Relaxed structures from a DFT study of an adlayer of atomic H on N-terminated ε-TaN(10-11)

They can include metastable forms and reference structures, such as a clean host or a free molecule. Learned potentials proposed many of the starting structures, and made any amorphous part.

A slab (H16N48Ta48), relaxed in rev-vdW-DF2 with the first 56 atoms held:
112
Lattice="10.7408 0 0 0 10.4199 0 0 0 22.5" pbc="T T F"
N 3.712 1.023 6
N 9.083 3.628 6
N 3.712 6.233 6
N 9.083 8.838 6
Ta 5.541 0 6.553
Ta 0.17 2.605 6.553
Ta 5.541 5.21 6.553
Ta 0.17 7.815 6.553
Ta 2.224 0 6.961
N 7.594 0.559 6.961
Ta 7.594 2.605 6.961
N 2.224 3.164 6.961
Ta 2.224 5.21 6.961
N 7.594 5.769 6.961
Ta 7.594 7.815 6.961
N 2.224 8.374 6.961
Ta 9.648 0 7.369
Ta 4.277 2.605 7.369
Ta 9.648 5.21 7.369
Ta 4.277 7.815 7.369
N 0.735 1.023 7.922
N 6.106 3.628 7.922
N 0.735 6.233 7.922
N 6.106 8.838 7.922
N 5.292 1.023 8.447
N 10.662 3.628 8.447
N 5.292 6.233 8.447
N 10.662 8.838 8.447
Ta 7.12 0 9
Ta 1.75 2.605 9
Ta 7.12 5.21 9
Ta 1.75 7.815 9
Ta 3.803 0 9.408
N 9.174 0.559 9.408
Ta 9.174 2.605 9.408
N 3.803 3.164 9.408
Ta 3.803 5.21 9.408
N 9.174 5.769 9.408
Ta 9.174 7.815 9.408
N 3.803 8.374 9.408
Ta 0.486 0 9.816
Ta 5.857 2.605 9.816
Ta 0.486 5.21 9.816
Ta 5.857 7.815 9.816
N 2.315 1.023 10.369
N 7.685 3.628 10.369
N 2.315 6.233 10.369
N 7.685 8.838 10.369
N 6.872 1.023 10.894
N 1.501 3.628 10.894
N 6.872 6.233 10.894
N 1.501 8.838 10.894
Ta 8.7 0 11.447
Ta 3.33 2.605 11.447
Ta 8.7 5.21 11.447
Ta 3.33 7.815 11.447
N 0.019 0.565 11.846
N 5.389 3.17 11.846
N 0.019 5.775 11.846
N 5.389 8.38 11.846
Ta 5.379 0.008 11.869
Ta 0.009 2.613 11.869
Ta 5.379 5.218 11.869
Ta 0.009 7.823 11.87
Ta 2.078 0.004 12.27
Ta 7.449 2.609 12.27
Ta 2.078 5.214 12.27
Ta 7.449 7.819 12.27
N 3.894 1.03 12.826
N 9.264 3.635 12.826
N 3.894 6.239 12.825
N 9.264 8.845 12.825
N 8.433 0.981 13.317
N 3.063 3.586 13.317
N 8.433 6.191 13.317
N 3.063 8.796 13.317
Ta 10.323 0.002 13.883
Ta 4.953 2.607 13.883
Ta 10.323 5.212 13.883
Ta 4.953 7.817 13.883
N 1.59 0.625 14.233
N 6.96 3.23 14.232
N 1.59 5.835 14.233
N 6.96 8.441 14.232
Ta 6.909 0.015 14.28
Ta 1.539 2.62 14.28
Ta 6.909 5.224 14.28
Ta 1.539 7.829 14.28
Ta 8.941 2.529 14.723
Ta 3.57 5.134 14.723
Ta 8.941 7.739 14.723
Ta 3.57 10.344 14.723
N 5.343 1.002 15.241
N 10.714 3.607 15.241
N 5.343 6.211 15.241
N 10.714 8.816 15.241
H 9.955 1.044 15.445
H 4.584 3.649 15.445
H 9.955 6.254 15.445
H 4.584 8.859 15.444
H 7.75 1.226 15.565
H 2.379 3.831 15.565
H 7.751 6.438 15.566
H 2.38 9.04 15.565
H 5.471 1.322 16.207
H 0.101 3.927 16.207
H 5.47 6.529 16.208
H 0.102 9.137 16.207
H 3.181 0.321 16.432
H 8.551 2.925 16.433
H 3.182 5.53 16.432
H 8.552 8.136 16.432

A slab (H20N48Ta48), relaxed in rev-vdW-DF2 with the first 56 atoms held:
116
Lattice="10.7408 0 0 0 10.4199 0 0 0 22.5" pbc="T T F"
N 3.712 1.023 6
N 9.083 3.628 6
N 3.712 6.233 6
N 9.083 8.838 6
Ta 5.541 0 6.553
Ta 0.17 2.605 6.553
Ta 5.541 5.21 6.553
Ta 0.17 7.815 6.553
Ta 2.224 0 6.961
N 7.594 0.559 6.961
Ta 7.594 2.605 6.961
N 2.224 3.164 6.961
Ta 2.224 5.21 6.961
N 7.594 5.769 6.961
Ta 7.594 7.815 6.961
N 2.224 8.374 6.961
Ta 9.648 0 7.369
Ta 4.277 2.605 7.369
Ta 9.648 5.21 7.369
Ta 4.277 7.815 7.369
N 0.735 1.023 7.922
N 6.106 3.628 7.922
N 0.735 6.233 7.922
N 6.106 8.838 7.922
N 5.292 1.023 8.447
N 10.662 3.628 8.447
N 5.292 6.233 8.447
N 10.662 8.838 8.447
Ta 7.12 0 9
Ta 1.75 2.605 9
Ta 7.12 5.21 9
Ta 1.75 7.815 9
Ta 3.803 0 9.408
N 9.174 0.559 9.408
Ta 9.174 2.605 9.408
N 3.803 3.164 9.408
Ta 3.803 5.21 9.408
N 9.174 5.769 9.408
Ta 9.174 7.815 9.408
N 3.803 8.374 9.408
Ta 0.486 0 9.816
Ta 5.857 2.605 9.816
Ta 0.486 5.21 9.816
Ta 5.857 7.815 9.816
N 2.315 1.023 10.369
N 7.685 3.628 10.369
N 2.315 6.233 10.369
N 7.685 8.838 10.369
N 6.872 1.023 10.894
N 1.501 3.628 10.894
N 6.872 6.233 10.894
N 1.501 8.838 10.894
Ta 8.7 0 11.447
Ta 3.33 2.605 11.447
Ta 8.7 5.21 11.447
Ta 3.33 7.815 11.447
Ta 5.386 0.004 11.867
N 0.013 0.559 11.863
Ta 0.016 2.609 11.867
N 5.384 3.164 11.863
Ta 5.386 5.214 11.867
N 0.013 5.769 11.863
Ta 0.016 7.819 11.867
N 5.384 8.374 11.863
Ta 2.066 0.003 12.26
Ta 7.436 2.608 12.26
Ta 2.066 5.213 12.26
Ta 7.436 7.817 12.26
N 3.904 1.026 12.818
N 9.274 3.631 12.818
N 3.904 6.237 12.818
N 9.274 8.841 12.818
N 8.44 1.015 13.312
N 3.069 3.621 13.311
N 8.44 6.226 13.311
N 3.069 8.831 13.312
Ta 10.299 0.004 13.907
Ta 4.929 2.609 13.907
Ta 10.299 5.214 13.907
Ta 4.929 7.819 13.907
N 1.551 0.593 14.231
N 6.921 3.198 14.231
N 1.551 5.803 14.231
N 6.921 8.408 14.231
Ta 6.948 0.002 14.299
Ta 1.578 2.607 14.299
Ta 6.948 5.212 14.299
Ta 1.578 7.816 14.299
Ta 8.923 2.573 14.736
Ta 3.552 5.178 14.736
Ta 8.923 7.783 14.736
Ta 3.552 10.388 14.736
H 3.284 1.954 15.035
H 8.653 4.56 15.035
H 3.283 7.164 15.035
H 8.654 9.768 15.035
N 5.38 0.977 15.23
N 0.01 3.582 15.23
N 5.38 6.187 15.23
N 0.01 8.792 15.23
H 9.961 1.093 15.448
H 4.59 3.697 15.448
H 9.96 6.302 15.448
H 4.59 8.907 15.449
H 7.758 1.246 15.571
H 2.387 3.852 15.571
H 7.758 6.456 15.571
H 2.387 9.062 15.571
H 5.522 1.298 16.194
H 0.154 3.902 16.194
H 5.522 6.507 16.195
H 0.152 9.112 16.195
H 3.213 0.281 16.474
H 8.583 2.885 16.474
H 3.214 5.491 16.474
H 8.584 8.096 16.474

A slab (H20N48Ta48), relaxed in rev-vdW-DF2 with the first 56 atoms held:
116
Lattice="10.7408 0 0 0 10.4199 0 0 0 22.5" pbc="T T F"
N 3.712 1.023 6
N 9.083 3.628 6
N 3.712 6.233 6
N 9.083 8.838 6
Ta 5.541 0 6.553
Ta 0.17 2.605 6.553
Ta 5.541 5.21 6.553
Ta 0.17 7.815 6.553
Ta 2.224 0 6.961
N 7.594 0.559 6.961
Ta 7.594 2.605 6.961
N 2.224 3.164 6.961
Ta 2.224 5.21 6.961
N 7.594 5.769 6.961
Ta 7.594 7.815 6.961
N 2.224 8.374 6.961
Ta 9.648 0 7.369
Ta 4.277 2.605 7.369
Ta 9.648 5.21 7.369
Ta 4.277 7.815 7.369
N 0.735 1.023 7.922
N 6.106 3.628 7.922
N 0.735 6.233 7.922
N 6.106 8.838 7.922
N 5.292 1.023 8.447
N 10.662 3.628 8.447
N 5.292 6.233 8.447
N 10.662 8.838 8.447
Ta 7.12 0 9
Ta 1.75 2.605 9
Ta 7.12 5.21 9
Ta 1.75 7.815 9
Ta 3.803 0 9.408
N 9.174 0.559 9.408
Ta 9.174 2.605 9.408
N 3.803 3.164 9.408
Ta 3.803 5.21 9.408
N 9.174 5.769 9.408
Ta 9.174 7.815 9.408
N 3.803 8.374 9.408
Ta 0.486 0 9.816
Ta 5.857 2.605 9.816
Ta 0.486 5.21 9.816
Ta 5.857 7.815 9.816
N 2.315 1.023 10.369
N 7.685 3.628 10.369
N 2.315 6.233 10.369
N 7.685 8.838 10.369
N 6.872 1.023 10.894
N 1.501 3.628 10.894
N 6.872 6.233 10.894
N 1.501 8.838 10.894
Ta 8.7 0 11.447
Ta 3.33 2.605 11.447
Ta 8.7 5.21 11.447
Ta 3.33 7.815 11.447
N 0.019 5.77 11.849
Ta 5.385 0.007 11.866
N 0.016 0.554 11.879
Ta 0.017 2.608 11.881
N 5.384 3.164 11.863
Ta 5.389 5.214 11.866
Ta 0.018 7.816 11.864
N 5.384 8.377 11.86
Ta 7.436 2.607 12.265
Ta 2.075 5.218 12.256
Ta 7.437 7.816 12.255
Ta 2.065 10.406 12.271
N 3.896 1.027 12.828
N 9.261 3.633 12.814
N 3.909 6.241 12.818
N 9.265 8.827 12.812
N 8.431 1.012 13.302
N 3.074 3.637 13.316
N 8.434 6.212 13.309
N 3.079 8.83 13.312
Ta 4.94 2.628 13.907
Ta 10.287 5.221 13.882
Ta 4.949 7.809 13.903
Ta 10.229 10.403 13.894
N 6.94 3.216 14.224
N 1.562 5.808 14.227
N 6.93 8.403 14.231
Ta 6.955 0.002 14.298
N 1.51 0.615 14.325
Ta 1.566 2.688 14.32
Ta 6.954 5.212 14.28
Ta 1.582 7.804 14.297
Ta 8.93 2.582 14.719
Ta 3.564 5.196 14.737
Ta 8.921 7.753 14.733
Ta 3.66 10.373 14.711
H 3.273 1.967 15.038
H 3.292 7.17 15.035
H 8.66 9.767 15.029
N 5.413 0.994 15.241
N 10.733 3.629 15.242
N 5.393 6.196 15.241
N 0.01 8.785 15.234
H 1.526 0.197 15.284
H 9.968 1.072 15.44
H 4.6 3.71 15.447
H 9.931 6.276 15.442
H 4.64 8.911 15.459
H 7.753 1.255 15.561
H 2.378 3.904 15.582
H 7.78 6.431 15.569
H 2.449 9.053 15.554
H 5.56 1.31 16.206
H 0.117 3.993 16.193
H 5.524 6.515 16.207
H 0.087 9.029 16.228
H 3.253 0.287 16.438
H 8.528 3.015 16.422
H 3.22 5.51 16.475
H 8.586 8.07 16.473

A slab (H20N48Ta48), relaxed in rev-vdW-DF2 with the first 56 atoms held:
116
Lattice="10.7408 0 0 0 10.4199 0 0 0 22.5" pbc="T T F"
N 3.712 1.023 6
N 9.083 3.628 6
N 3.712 6.233 6
N 9.083 8.838 6
Ta 5.541 0 6.553
Ta 0.17 2.605 6.553
Ta 5.541 5.21 6.553
Ta 0.17 7.815 6.553
Ta 2.224 0 6.961
N 7.594 0.559 6.961
Ta 7.594 2.605 6.961
N 2.224 3.164 6.961
Ta 2.224 5.21 6.961
N 7.594 5.769 6.961
Ta 7.594 7.815 6.961
N 2.224 8.374 6.961
Ta 9.648 0 7.369
Ta 4.277 2.605 7.369
Ta 9.648 5.21 7.369
Ta 4.277 7.815 7.369
N 0.735 1.023 7.922
N 6.106 3.628 7.922
N 0.735 6.233 7.922
N 6.106 8.838 7.922
N 5.292 1.023 8.447
N 10.662 3.628 8.447
N 5.292 6.233 8.447
N 10.662 8.838 8.447
Ta 7.12 0 9
Ta 1.75 2.605 9
Ta 7.12 5.21 9
Ta 1.75 7.815 9
Ta 3.803 0 9.408
N 9.174 0.559 9.408
Ta 9.174 2.605 9.408
N 3.803 3.164 9.408
Ta 3.803 5.21 9.408
N 9.174 5.769 9.408
Ta 9.174 7.815 9.408
N 3.803 8.374 9.408
Ta 0.486 0 9.816
Ta 5.857 2.605 9.816
Ta 0.486 5.21 9.816
Ta 5.857 7.815 9.816
N 2.315 1.023 10.369
N 7.685 3.628 10.369
N 2.315 6.233 10.369
N 7.685 8.838 10.369
N 6.872 1.023 10.894
N 1.501 3.628 10.894
N 6.872 6.233 10.894
N 1.501 8.838 10.894
Ta 8.7 0 11.447
Ta 3.33 2.605 11.447
Ta 8.7 5.21 11.447
Ta 3.33 7.815 11.447
Ta 5.38 0.01 11.869
N 0.018 0.554 11.876
Ta 0.025 2.606 11.882
N 5.388 3.166 11.85
Ta 5.388 5.212 11.862
N 0.014 5.768 11.863
Ta 0.017 7.817 11.867
N 5.383 8.378 11.863
Ta 7.439 2.613 12.258
Ta 2.071 5.217 12.254
Ta 7.434 7.815 12.258
Ta 2.066 10.402 12.276
N 3.881 1.026 12.823
N 9.277 3.633 12.823
N 3.908 6.235 12.812
N 9.265 8.835 12.816
N 8.427 1.024 13.311
N 3.073 3.623 13.309
N 8.44 6.226 13.311
N 3.075 8.817 13.305
Ta 4.926 2.615 13.887
Ta 10.299 5.22 13.906
Ta 4.941 7.807 13.908
Ta 10.235 10.416 13.888
N 6.934 3.205 14.233
N 1.554 5.8 14.225
N 6.927 8.408 14.231
Ta 6.939 0.012 14.303
N 1.537 0.625 14.321
Ta 1.58 2.677 14.292
Ta 6.952 5.209 14.302
Ta 1.585 7.806 14.295
Ta 8.92 2.584 14.74
Ta 3.563 5.169 14.733
Ta 8.921 7.78 14.731
Ta 3.659 10.373 14.701
H 8.657 4.566 15.043
H 3.291 7.156 15.03
H 8.656 9.777 15.033
N 5.395 1.011 15.238
N 5.387 6.18 15.238
N 0.014 8.803 15.225
H 1.528 0.208 15.283
N 0.015 3.603 15.254
H 9.945 1.077 15.436
H 4.563 3.677 15.444
H 9.963 6.311 15.446
H 4.663 8.905 15.466
H 7.752 1.254 15.572
H 2.398 3.879 15.569
H 7.764 6.457 15.574
H 2.441 9.063 15.555
H 5.533 1.339 16.199
H 0.135 3.945 16.215
H 5.527 6.502 16.202
H 0.098 9.051 16.217
H 3.192 0.412 16.391
H 8.582 2.893 16.479
H 3.218 5.481 16.472
H 8.593 8.095 16.473

A slab (H24N48Ta48), relaxed in rev-vdW-DF2 with the first 56 atoms held:
120
Lattice="10.7408 0 0 0 10.4199 0 0 0 22.5" pbc="T T F"
N 3.712 1.023 6
N 9.083 3.628 6
N 3.712 6.233 6
N 9.083 8.838 6
Ta 5.541 0 6.553
Ta 0.17 2.605 6.553
Ta 5.541 5.21 6.553
Ta 0.17 7.815 6.553
Ta 2.224 0 6.961
N 7.594 0.559 6.961
Ta 7.594 2.605 6.961
N 2.224 3.164 6.961
Ta 2.224 5.21 6.961
N 7.594 5.769 6.961
Ta 7.594 7.815 6.961
N 2.224 8.374 6.961
Ta 9.648 0 7.369
Ta 4.277 2.605 7.369
Ta 9.648 5.21 7.369
Ta 4.277 7.815 7.369
N 0.735 1.023 7.922
N 6.106 3.628 7.922
N 0.735 6.233 7.922
N 6.106 8.838 7.922
N 5.292 1.023 8.447
N 10.662 3.628 8.447
N 5.292 6.233 8.447
N 10.662 8.838 8.447
Ta 7.12 0 9
Ta 1.75 2.605 9
Ta 7.12 5.21 9
Ta 1.75 7.815 9
Ta 3.803 0 9.408
N 9.174 0.559 9.408
Ta 9.174 2.605 9.408
N 3.803 3.164 9.408
Ta 3.803 5.21 9.408
N 9.174 5.769 9.408
Ta 9.174 7.815 9.408
N 3.803 8.374 9.408
Ta 0.486 0 9.816
Ta 5.857 2.605 9.816
Ta 0.486 5.21 9.816
Ta 5.857 7.815 9.816
N 2.315 1.023 10.369
N 7.685 3.628 10.369
N 2.315 6.233 10.369
N 7.685 8.838 10.369
N 6.872 1.023 10.894
N 1.501 3.628 10.894
N 6.872 6.233 10.894
N 1.501 8.838 10.894
Ta 8.7 0 11.447
Ta 3.33 2.605 11.447
Ta 8.7 5.21 11.447
Ta 3.33 7.815 11.447
N 5.384 3.165 11.849
N 0.02 5.779 11.847
Ta 5.378 0.003 11.854
N 0.015 0.56 11.868
Ta 0.013 2.604 11.864
Ta 5.384 5.211 11.858
Ta 0.007 7.818 11.851
N 5.388 8.379 11.859
Ta 7.435 2.606 12.263
Ta 2.076 5.224 12.26
Ta 7.438 7.827 12.26
Ta 2.066 10.405 12.279
N 3.9 1.021 12.811
N 9.28 3.632 12.803
N 3.914 6.239 12.805
N 9.269 8.836 12.806
N 8.409 1.013 13.313
N 3.072 3.623 13.309
N 8.453 6.223 13.293
N 3.065 8.809 13.32
Ta 10.227 0.002 13.894
Ta 4.925 2.615 13.907
Ta 10.322 5.219 13.9
Ta 4.955 7.804 13.91
N 6.925 3.209 14.215
N 1.583 5.777 14.227
N 6.954 8.363 14.228
N 1.535 0.582 14.313
Ta 6.967 5.213 14.292
Ta 1.608 2.666 14.43
Ta 1.617 7.8 14.447
Ta 6.981 10.413 14.442
Ta 8.927 2.594 14.732
Ta 3.581 5.163 14.734
Ta 8.94 7.752 14.732
Ta 3.683 10.354 14.711
H 3.321 1.959 15.043
H 8.657 4.567 15.015
H 3.341 7.154 15.071
H 8.686 9.776 15.064
H 1.51 0.126 15.248
N 5.397 1.05 15.249
N 5.41 6.182 15.227
N 10.729 8.854 15.233
N 10.729 3.663 15.251
H 9.972 1.111 15.424
H 4.626 3.698 15.446
H 10 6.305 15.439
H 4.697 8.917 15.448
H 7.812 1.317 15.609
H 2.444 3.909 15.623
H 7.788 6.419 15.571
H 2.529 9.09 15.604
H 1.606 2.156 16.131
H 5.468 1.302 16.237
H 0.068 3.929 16.235
H 5.55 6.497 16.195
H 1.591 7.385 16.171
H 0.005 9.056 16.236
H 6.983 9.961 16.157
H 3.37 0.202 16.446
H 8.575 2.936 16.456
H 3.327 5.373 16.486
H 8.679 7.924 16.49

A slab (H24N48Ta48), relaxed in rev-vdW-DF2 with the first 56 atoms held:
120
Lattice="10.7408 0 0 0 10.4199 0 0 0 22.5" pbc="T T F"
N 3.712 1.023 6
N 9.083 3.628 6
N 3.712 6.233 6
N 9.083 8.838 6
Ta 5.541 0 6.553
Ta 0.17 2.605 6.553
Ta 5.541 5.21 6.553
Ta 0.17 7.815 6.553
Ta 2.224 0 6.961
N 7.594 0.559 6.961
Ta 7.594 2.605 6.961
N 2.224 3.164 6.961
Ta 2.224 5.21 6.961
N 7.594 5.769 6.961
Ta 7.594 7.815 6.961
N 2.224 8.374 6.961
Ta 9.648 0 7.369
Ta 4.277 2.605 7.369
Ta 9.648 5.21 7.369
Ta 4.277 7.815 7.369
N 0.735 1.023 7.922
N 6.106 3.628 7.922
N 0.735 6.233 7.922
N 6.106 8.838 7.922
N 5.292 1.023 8.447
N 10.662 3.628 8.447
N 5.292 6.233 8.447
N 10.662 8.838 8.447
Ta 7.12 0 9
Ta 1.75 2.605 9
Ta 7.12 5.21 9
Ta 1.75 7.815 9
Ta 3.803 0 9.408
N 9.174 0.559 9.408
Ta 9.174 2.605 9.408
N 3.803 3.164 9.408
Ta 3.803 5.21 9.408
N 9.174 5.769 9.408
Ta 9.174 7.815 9.408
N 3.803 8.374 9.408
Ta 0.486 0 9.816
Ta 5.857 2.605 9.816
Ta 0.486 5.21 9.816
Ta 5.857 7.815 9.816
N 2.315 1.023 10.369
N 7.685 3.628 10.369
N 2.315 6.233 10.369
N 7.685 8.838 10.369
N 6.872 1.023 10.894
N 1.501 3.628 10.894
N 6.872 6.233 10.894
N 1.501 8.838 10.894
Ta 8.7 0 11.447
Ta 3.33 2.605 11.447
Ta 8.7 5.21 11.447
Ta 3.33 7.815 11.447
Ta 0.007 2.607 11.848
N 5.384 3.165 11.85
N 0.019 5.779 11.844
N 0.014 0.567 11.851
Ta 5.383 5.209 11.86
Ta 0.008 7.822 11.851
N 5.388 8.372 11.875
Ta 5.381 10.419 11.867
Ta 2.064 0.009 12.264
Ta 7.442 2.609 12.263
Ta 2.07 5.214 12.261
Ta 7.438 7.808 12.274
N 3.905 1.021 12.805
N 9.283 3.638 12.802
N 3.899 6.226 12.803
N 9.272 8.841 12.813
N 8.44 1.03 13.309
N 3.052 3.598 13.314
N 8.458 6.223 13.296
N 3.047 8.814 13.315
Ta 10.305 0.022 13.911
Ta 4.918 2.605 13.905
Ta 10.34 5.214 13.899
Ta 4.865 7.801 13.895
N 1.572 0.568 14.226
N 6.923 3.203 14.211
N 1.588 5.768 14.23
Ta 6.966 5.201 14.288
N 6.91 8.395 14.315
Ta 6.983 0.065 14.428
Ta 1.601 2.598 14.449
Ta 1.614 7.808 14.448
Ta 8.943 2.602 14.729
Ta 3.569 5.137 14.733
Ta 9.053 7.752 14.709
Ta 3.559 10.372 14.738
H 8.654 4.564 15.014
H 8.693 9.783 15.044
H 3.311 1.95 15.064
H 3.336 7.158 15.072
N 5.362 1.049 15.245
N 10.73 3.657 15.246
N 5.404 6.186 15.219
N 0.021 8.86 15.249
H 6.901 7.963 15.262
H 10.007 1.142 15.434
H 4.627 3.689 15.446
H 4.616 8.89 15.424
H 10.052 6.317 15.454
H 7.844 6.419 15.546
H 7.802 1.341 15.613
H 2.464 3.874 15.628
H 2.457 9.097 15.624
H 6.987 9.979 16.132
H 5.418 1.295 16.236
H 1.583 2.156 16.166
H 0.088 3.931 16.227
H 5.476 6.42 16.217
H 1.611 7.351 16.162
H 0.099 9.124 16.234
H 8.709 7.984 16.447
H 3.312 0.158 16.491
H 8.578 2.941 16.453
H 3.344 5.344 16.491

A slab (H24N48Ta48), relaxed in rev-vdW-DF2 with the first 56 atoms held:
120
Lattice="10.7408 0 0 0 10.4199 0 0 0 22.5" pbc="T T F"
N 3.712 1.023 6
N 9.083 3.628 6
N 3.712 6.233 6
N 9.083 8.838 6
Ta 5.541 0 6.553
Ta 0.17 2.605 6.553
Ta 5.541 5.21 6.553
Ta 0.17 7.815 6.553
Ta 2.224 0 6.961
N 7.594 0.559 6.961
Ta 7.594 2.605 6.961
N 2.224 3.164 6.961
Ta 2.224 5.21 6.961
N 7.594 5.769 6.961
Ta 7.594 7.815 6.961
N 2.224 8.374 6.961
Ta 9.648 0 7.369
Ta 4.277 2.605 7.369
Ta 9.648 5.21 7.369
Ta 4.277 7.815 7.369
N 0.735 1.023 7.922
N 6.106 3.628 7.922
N 0.735 6.233 7.922
N 6.106 8.838 7.922
N 5.292 1.023 8.447
N 10.662 3.628 8.447
N 5.292 6.233 8.447
N 10.662 8.838 8.447
Ta 7.12 0 9
Ta 1.75 2.605 9
Ta 7.12 5.21 9
Ta 1.75 7.815 9
Ta 3.803 0 9.408
N 9.174 0.559 9.408
Ta 9.174 2.605 9.408
N 3.803 3.164 9.408
Ta 3.803 5.21 9.408
N 9.174 5.769 9.408
Ta 9.174 7.815 9.408
N 3.803 8.374 9.408
Ta 0.486 0 9.816
Ta 5.857 2.605 9.816
Ta 0.486 5.21 9.816
Ta 5.857 7.815 9.816
N 2.315 1.023 10.369
N 7.685 3.628 10.369
N 2.315 6.233 10.369
N 7.685 8.838 10.369
N 6.872 1.023 10.894
N 1.501 3.628 10.894
N 6.872 6.233 10.894
N 1.501 8.838 10.894
Ta 8.7 0 11.447
Ta 3.33 2.605 11.447
Ta 8.7 5.21 11.447
Ta 3.33 7.815 11.447
N 5.387 3.167 11.85
Ta 5.384 0.005 11.873
N 0.014 0.555 11.868
Ta 0.023 2.603 11.871
Ta 5.389 5.214 11.863
N 0.021 5.775 11.858
Ta 0.012 7.819 11.858
N 5.387 8.375 11.879
Ta 7.444 2.609 12.255
Ta 2.074 5.227 12.251
Ta 7.435 7.805 12.272
Ta 2.062 10.4 12.271
N 3.893 1.024 12.819
N 9.285 3.637 12.808
N 3.901 6.234 12.81
N 9.259 8.831 12.816
N 8.425 1.034 13.314
N 3.086 3.63 13.3
N 8.463 6.22 13.301
N 3.051 8.825 13.326
Ta 10.225 0.011 13.893
Ta 4.944 2.627 13.896
Ta 10.34 5.215 13.897
Ta 4.878 7.806 13.892
N 6.936 3.213 14.218
N 1.591 5.761 14.232
N 1.512 0.62 14.316
Ta 1.593 2.678 14.311
Ta 6.97 5.206 14.291
N 6.915 8.393 14.32
Ta 6.977 0.068 14.428
Ta 1.618 7.802 14.441
Ta 8.944 2.599 14.729
Ta 3.582 5.154 14.729
Ta 9.053 7.742 14.701
Ta 3.665 10.389 14.709
H 3.272 1.973 15.022
H 8.678 4.564 15.028
H 8.684 9.786 15.05
H 3.334 7.163 15.079
N 5.407 6.194 15.225
N 0.021 8.873 15.246
H 1.512 0.171 15.262
N 5.383 1.08 15.266
N 0.036 3.606 15.253
H 6.905 7.965 15.268
H 9.96 1.101 15.439
H 4.621 3.696 15.45
H 10.053 6.307 15.448
H 4.652 8.92 15.436
H 7.795 1.351 15.61
H 2.414 3.861 15.584
H 7.847 6.419 15.551
H 2.504 9.123 15.596
H 6.986 9.977 16.135
H 0.175 3.966 16.204
H 5.479 6.436 16.22
H 1.596 7.369 16.166
H 5.454 1.331 16.254
H 0.029 9.061 16.251
H 3.266 0.333 16.429
H 8.721 7.98 16.444
H 8.599 2.936 16.46
H 3.335 5.337 16.492

A slab (H24N48Ta48), relaxed in rev-vdW-DF2 with the first 56 atoms held:
120
Lattice="10.7408 0 0 0 10.4199 0 0 0 22.5" pbc="T T F"
N 3.712 1.023 6
N 9.083 3.628 6
N 3.712 6.233 6
N 9.083 8.838 6
Ta 5.541 0 6.553
Ta 0.17 2.605 6.553
Ta 5.541 5.21 6.553
Ta 0.17 7.815 6.553
Ta 2.224 0 6.961
N 7.594 0.559 6.961
Ta 7.594 2.605 6.961
N 2.224 3.164 6.961
Ta 2.224 5.21 6.961
N 7.594 5.769 6.961
Ta 7.594 7.815 6.961
N 2.224 8.374 6.961
Ta 9.648 0 7.369
Ta 4.277 2.605 7.369
Ta 9.648 5.21 7.369
Ta 4.277 7.815 7.369
N 0.735 1.023 7.922
N 6.106 3.628 7.922
N 0.735 6.233 7.922
N 6.106 8.838 7.922
N 5.292 1.023 8.447
N 10.662 3.628 8.447
N 5.292 6.233 8.447
N 10.662 8.838 8.447
Ta 7.12 0 9
Ta 1.75 2.605 9
Ta 7.12 5.21 9
Ta 1.75 7.815 9
Ta 3.803 0 9.408
N 9.174 0.559 9.408
Ta 9.174 2.605 9.408
N 3.803 3.164 9.408
Ta 3.803 5.21 9.408
N 9.174 5.769 9.408
Ta 9.174 7.815 9.408
N 3.803 8.374 9.408
Ta 0.486 0 9.816
Ta 5.857 2.605 9.816
Ta 0.486 5.21 9.816
Ta 5.857 7.815 9.816
N 2.315 1.023 10.369
N 7.685 3.628 10.369
N 2.315 6.233 10.369
N 7.685 8.838 10.369
N 6.872 1.023 10.894
N 1.501 3.628 10.894
N 6.872 6.233 10.894
N 1.501 8.838 10.894
Ta 8.7 0 11.447
Ta 3.33 2.605 11.447
Ta 8.7 5.21 11.447
Ta 3.33 7.815 11.447
N 0.018 5.779 11.848
N 0.014 0.569 11.851
Ta 0.007 2.611 11.853
N 5.386 3.16 11.865
Ta 5.39 5.207 11.872
Ta 0.008 7.821 11.851
N 5.387 8.377 11.861
Ta 5.377 10.418 11.854
Ta 2.065 0.004 12.264
Ta 7.437 2.587 12.274
Ta 2.071 5.22 12.26
Ta 7.442 7.834 12.26
N 3.896 1.016 12.802
N 9.27 3.632 12.812
N 3.911 6.234 12.807
N 9.281 8.848 12.806
N 8.425 1.007 13.321
N 3.041 3.606 13.313
N 8.461 6.242 13.295
N 3.06 8.809 13.318
Ta 10.319 0.005 13.908
Ta 4.851 2.592 13.89
Ta 10.328 5.229 13.901
Ta 4.931 7.817 13.912
N 1.578 0.557 14.228
N 1.584 5.781 14.228
N 6.946 8.369 14.223
N 6.884 3.221 14.308
Ta 6.971 5.284 14.308
Ta 1.603 2.599 14.446
Ta 6.98 10.403 14.441
Ta 1.611 7.811 14.453
Ta 9.041 2.567 14.713
Ta 3.565 5.155 14.738
Ta 8.951 7.779 14.734
Ta 3.564 10.359 14.734
H 8.651 4.577 15.015
H 3.311 1.953 15.065
H 3.339 7.158 15.073
H 8.684 9.768 15.065
N 5.364 1.044 15.234
N 5.406 6.192 15.241
N 10.735 8.853 15.241
H 6.884 2.768 15.253
N 0.015 3.666 15.257
H 4.596 3.671 15.435
H 10.009 6.321 15.438
H 4.644 8.913 15.432
H 10.052 1.133 15.451
H 7.878 1.303 15.597
H 2.453 3.888 15.621
H 7.783 6.472 15.579
H 2.468 9.088 15.632
H 5.372 1.232 16.239
H 1.598 2.146 16.161
H 0.114 3.934 16.239
H 5.533 6.537 16.201
H 1.595 7.362 16.168
H 0.077 9.12 16.225
H 6.952 9.986 16.165
H 8.639 2.927 16.43
H 3.324 0.148 16.489
H 3.328 5.363 16.492
H 8.672 7.956 16.488
